Relaxed structures: Fm-3m ZrO2(111) on Fm-3m Na2Se(111)

7 cells of ZrO2(111) on 4 of Na2Se(111), with [12-3] along [10-1]; the film is strained by +0.2% and +0.2% in the plane and −0.1% along its normal. The learned potential PET-MAD placed the film on the substrate, for up to three pairs of terminations. DFT then relaxed up to 6 Å on each side of the interface, with the rest of the substrate held and the rest of the film rigid, and the same atoms of each slab alone.

The interface (40 Na, 98 O, 20 Se and 49 Zr atoms), relaxed in r2SCAN+rVV10:
207
Lattice="9.5255 0 0 -4.7628 8.2494 0 0 0 53.76" pbc="T T F"
Na 2.386 1.377 7.424
Na 7.148 1.377 7.424
Na 0.004 5.501 7.424
Na 4.767 5.501 7.424
Se 0.006 2.751 8.295
Se 4.769 2.751 8.295
Se -2.375 6.876 8.295
Se 2.388 6.876 8.295
Na 0.01 0.006 9.318
Na 4.773 0.006 9.318
Na -2.372 4.131 9.318
Na 2.391 4.131 9.318
Na -0.005 2.747 11.244
Na 4.758 2.747 11.244
Na -2.387 6.872 11.244
Na 2.376 6.872 11.244
Se 0 0 12.219
Se 4.763 0 12.219
Se -2.381 4.125 12.219
Se 2.381 4.125 12.219
Na 2.381 1.375 13.191
Na 7.144 1.375 13.191
Na 0 5.5 13.191
Na 4.763 5.5 13.191
Na 0 0 15.135
Na 4.763 0 15.135
Na -2.381 4.125 15.135
Na 2.381 4.125 15.135
Se 2.381 1.375 16.108
Se 7.144 1.375 16.108
Se 0 5.5 16.108
Se 4.763 5.5 16.108
Na 0 2.75 17.08
Na 4.763 2.75 17.08
Na -2.381 6.875 17.08
Na 2.381 6.875 17.08
Na 2.381 1.375 19.024
Na 7.144 1.375 19.024
Na 0 5.5 19.024
Na 4.763 5.5 19.024
Se 0 2.75 19.996
Se 4.763 2.75 19.996
Se -2.381 6.875 19.996
Se 2.381 6.875 19.996
Na -0.003 0.01 20.988
Na -2.381 4.125 20.989
Na 2.388 4.125 20.988
Na -0.004 8.246 20.989
Na -0.026 2.784 22.927
Na 4.797 2.771 22.926
Na -2.387 6.844 22.923
Na 2.384 6.88 22.895
Se 9.485 0.053 23.932
Se 2.438 4.143 23.933
Se -0.015 8.204 23.938
Se -2.38 4.134 23.958
Na 2.377 1.374 24.636
Na 7.06 1.328 24.82
Na 0.104 5.478 24.824
Na 4.752 5.614 24.827
O 6.547 0.767 27.147
O 0.912 5.393 27.147
O 4.488 6.439 27.149
O 0.397 1.883 27.247
O -1.744 7.763 27.247
O 3.771 2.974 27.254
O -2.367 4.209 27.367
Zr 8.516 0.313 27.972
Zr 2.395 1.457 28.046
Zr 5.797 2.63 28.014
Zr -0.322 3.816 28.016
Zr 3.108 4.978 27.976
Zr -3.054 6.172 28.016
Zr 0.328 7.33 27.963
O 2.396 6.956 28.638
O 4.476 1.024 28.742
O 1.727 3.471 28.745
O -3.784 8.118 28.744
O 7.877 2.195 28.754
O 5.061 4.586 28.762
O -0.985 5.835 28.755
O 2.395 1.454 30.135
O 5.812 2.636 30.142
O -0.338 3.823 30.142
O -3.05 6.157 30.143
O 8.488 0.246 30.155
O 3.062 5.033 30.155
O 0.398 7.339 30.153
Zr 4.455 1.051 30.883
Zr 7.838 2.237 30.889
Zr 1.716 3.44 30.885
Zr 5.114 4.6 30.89
Zr -1.002 5.781 30.887
Zr 2.394 6.956 30.867
Zr -3.747 8.124 30.884
O 6.471 0.684 31.629
O 0.355 1.846 31.601
O 3.753 3.028 31.6
O -2.368 4.206 31.621
O 1.025 5.371 31.628
O 4.453 6.561 31.627
O -1.684 7.743 31.602
O 4.436 1.063 33.089
O 7.839 2.241 33.089
O 1.715 3.42 33.089
O 5.117 4.598 33.089
O -1.007 5.777 33.089
O 2.395 6.955 33.089
O -3.728 8.134 33.089
Zr 6.478 0.67 33.822
Zr 0.354 1.848 33.822
Zr 3.756 3.027 33.822
Zr -2.368 4.205 33.822
Zr 1.035 5.384 33.822
Zr 4.436 6.562 33.822
Zr -1.687 7.741 33.822
O 8.519 0.277 34.554
O 2.395 1.456 34.554
O 5.797 2.634 34.554
O -0.326 3.812 34.554
O 3.076 4.991 34.554
O -3.048 6.17 34.554
O 0.354 7.348 34.554
O 6.478 0.67 36.02
O 0.354 1.848 36.02
O 3.756 3.027 36.02
O -2.368 4.205 36.02
O 1.035 5.384 36.02
O 4.436 6.562 36.02
O -1.687 7.741 36.02
Zr 8.519 0.277 36.753
Zr 2.395 1.456 36.753
Zr 5.797 2.634 36.753
Zr -0.326 3.812 36.753
Zr 3.076 4.991 36.753
Zr -3.048 6.17 36.753
Zr 0.354 7.348 36.753
O 4.436 1.063 37.486
O 7.839 2.241 37.486
O 1.715 3.42 37.486
O 5.117 4.598 37.486
O -1.007 5.777 37.486
O 2.395 6.955 37.486
O -3.728 8.134 37.486
O 8.519 0.277 38.952
O 2.395 1.456 38.952
O 5.797 2.634 38.952
O -0.326 3.812 38.952
O 3.076 4.991 38.952
O -3.048 6.17 38.952
O 0.354 7.348 38.952
Zr 4.436 1.063 39.685
Zr 7.839 2.241 39.685
Zr 1.715 3.42 39.685
Zr 5.117 4.598 39.685
Zr -1.007 5.777 39.685
Zr 2.395 6.955 39.685
Zr -3.728 8.134 39.685
O 6.478 0.67 40.418
O 0.354 1.848 40.418
O 3.756 3.027 40.418
O -2.368 4.205 40.418
O 1.035 5.384 40.418
O 4.436 6.562 40.418
O -1.687 7.741 40.418
O 4.437 1.061 41.886
O 7.839 2.24 41.886
O 1.716 3.418 41.886
O 5.118 4.596 41.886
O -1.006 5.775 41.886
O 2.396 6.953 41.886
O -3.727 8.132 41.886
Zr 6.473 0.668 42.613
Zr 0.35 1.847 42.613
Zr 3.752 3.025 42.613
Zr -2.372 4.204 42.613
Zr 1.03 5.382 42.613
Zr 4.432 6.561 42.613
Zr -1.692 7.739 42.613
O 8.52 0.275 43.355
O 2.397 1.454 43.355
O 5.799 2.632 43.355
O -0.325 3.811 43.355
O 3.077 4.989 43.355
O -3.047 6.168 43.355
O 0.356 7.346 43.355
O 6.48 0.668 44.763
O 0.357 1.847 44.763
O 3.759 3.025 44.763
O -2.365 4.204 44.763
O 1.037 5.382 44.763
O 4.439 6.561 44.763
O -1.685 7.739 44.763
Zr 8.517 0.27 45.499
Zr 2.394 1.448 45.499
Zr 5.796 2.627 45.499
Zr -0.328 3.805 45.499
Zr 3.074 4.984 45.499
Zr -3.049 6.162 45.499
Zr 0.353 7.341 45.499
O 4.44 1.064 46.291
O 7.842 2.242 46.291
O 1.719 3.421 46.291
O 5.121 4.599 46.291
O -1.003 5.778 46.291
O 2.399 6.956 46.291
O -3.724 8.135 46.291

The strained slab of Fm-3m ZrO2(111) alone (98 O and 49 Zr atoms), relaxed in r2SCAN+rVV10:
147
Lattice="9.5255 0 0 -4.7628 8.2494 0 0 0 33.6" pbc="T T F"
O 6.48 0.679 7.272
O 0.356 1.858 7.271
O 3.761 3.037 7.272
O -2.364 4.215 7.272
O 1.039 5.391 7.273
O 4.44 6.569 7.273
O -1.684 7.747 7.272
Zr 8.518 0.286 8.055
Zr 2.394 1.463 8.056
Zr 5.796 2.642 8.054
Zr -0.326 3.82 8.054
Zr 3.076 4.999 8.054
Zr -3.047 6.177 8.053
Zr 0.353 7.356 8.055
O 4.437 1.071 8.785
O 7.841 2.25 8.786
O 1.718 3.426 8.786
O 5.12 4.606 8.788
O -1.003 5.785 8.787
O 2.398 6.965 8.786
O -3.726 8.144 8.786
O 8.521 0.285 10.194
O 2.397 1.463 10.195
O 5.799 2.641 10.193
O -0.324 3.821 10.194
O 3.077 5 10.192
O -3.046 6.179 10.193
O 0.356 7.357 10.193
Zr 4.439 1.072 10.931
Zr 7.84 2.249 10.931
Zr 1.716 3.428 10.931
Zr 5.118 4.607 10.931
Zr -1.005 5.785 10.931
Zr 2.397 6.964 10.931
Zr -3.726 8.142 10.931
O 6.48 0.678 11.662
O 0.356 1.857 11.662
O 3.758 3.036 11.661
O -2.366 4.214 11.661
O 1.036 5.393 11.661
O 4.438 6.57 11.661
O -1.685 7.749 11.662
O 4.439 1.071 13.135
O 7.84 2.25 13.135
O 1.717 3.428 13.135
O 5.119 4.607 13.135
O -1.005 5.785 13.135
O 2.397 6.964 13.135
O -3.726 8.142 13.135
Zr 6.48 0.679 13.868
Zr 0.356 1.857 13.868
Zr 3.758 3.036 13.868
Zr -2.365 4.214 13.868
Zr 1.037 5.393 13.868
Zr 4.439 6.571 13.868
Zr -1.685 7.75 13.868
O 8.521 0.286 14.601
O 2.397 1.464 14.601
O 5.799 2.643 14.601
O -0.324 3.821 14.601
O 3.078 5 14.601
O -3.046 6.178 14.601
O 0.356 7.357 14.601
O 6.48 0.679 16.067
O 0.356 1.857 16.067
O 3.758 3.036 16.067
O -2.365 4.214 16.067
O 1.037 5.393 16.067
O 4.439 6.571 16.067
O -1.685 7.75 16.067
Zr 8.521 0.286 16.8
Zr 2.397 1.464 16.8
Zr 5.799 2.643 16.8
Zr -0.324 3.821 16.8
Zr 3.078 5 16.8
Zr -3.046 6.178 16.8
Zr 0.356 7.357 16.8
O 4.439 1.071 17.533
O 7.84 2.25 17.533
O 1.717 3.428 17.533
O 5.119 4.607 17.533
O -1.005 5.785 17.533
O 2.397 6.964 17.533
O -3.726 8.142 17.533
O 8.521 0.286 18.999
O 2.397 1.464 18.999
O 5.799 2.643 18.999
O -0.324 3.821 18.999
O 3.078 5 18.999
O -3.046 6.178 18.999
O 0.356 7.357 18.999
Zr 4.439 1.071 19.732
Zr 7.84 2.25 19.732
Zr 1.717 3.428 19.732
Zr 5.119 4.607 19.732
Zr -1.005 5.785 19.732
Zr 2.397 6.964 19.732
Zr -3.726 8.142 19.732
O 6.48 0.679 20.465
O 0.356 1.857 20.465
O 3.758 3.036 20.465
O -2.365 4.214 20.465
O 1.037 5.393 20.465
O 4.439 6.571 20.465
O -1.685 7.75 20.465
O 4.439 1.07 21.933
O 7.841 2.248 21.933
O 1.718 3.427 21.933
O 5.12 4.605 21.933
O -1.004 5.784 21.933
O 2.398 6.962 21.933
O -3.725 8.141 21.933
Zr 6.475 0.677 22.66
Zr 0.352 1.855 22.66
Zr 3.753 3.034 22.66
Zr -2.37 4.212 22.66
Zr 1.032 5.391 22.66
Zr 4.434 6.569 22.66
Zr -1.69 7.748 22.66
O 8.522 0.284 23.402
O 2.399 1.462 23.402
O 5.801 2.641 23.402
O -0.323 3.819 23.402
O 3.079 4.998 23.402
O -3.045 6.176 23.402
O 0.358 7.355 23.402
O 6.482 0.677 24.81
O 0.359 1.856 24.81
O 3.761 3.034 24.81
O -2.363 4.213 24.81
O 1.039 5.391 24.81
O 4.441 6.569 24.81
O -1.682 7.748 24.81
Zr 8.519 0.278 25.546
Zr 2.396 1.457 25.546
Zr 5.798 2.635 25.546
Zr -0.326 3.814 25.546
Zr 3.076 4.992 25.546
Zr -3.047 6.171 25.546
Zr 0.355 7.349 25.546
O 4.442 1.073 26.337
O 7.844 2.251 26.337
O 1.721 3.43 26.337
O 5.123 4.608 26.337
O -1.001 5.787 26.337
O 2.401 6.965 26.337
O -3.722 8.143 26.337
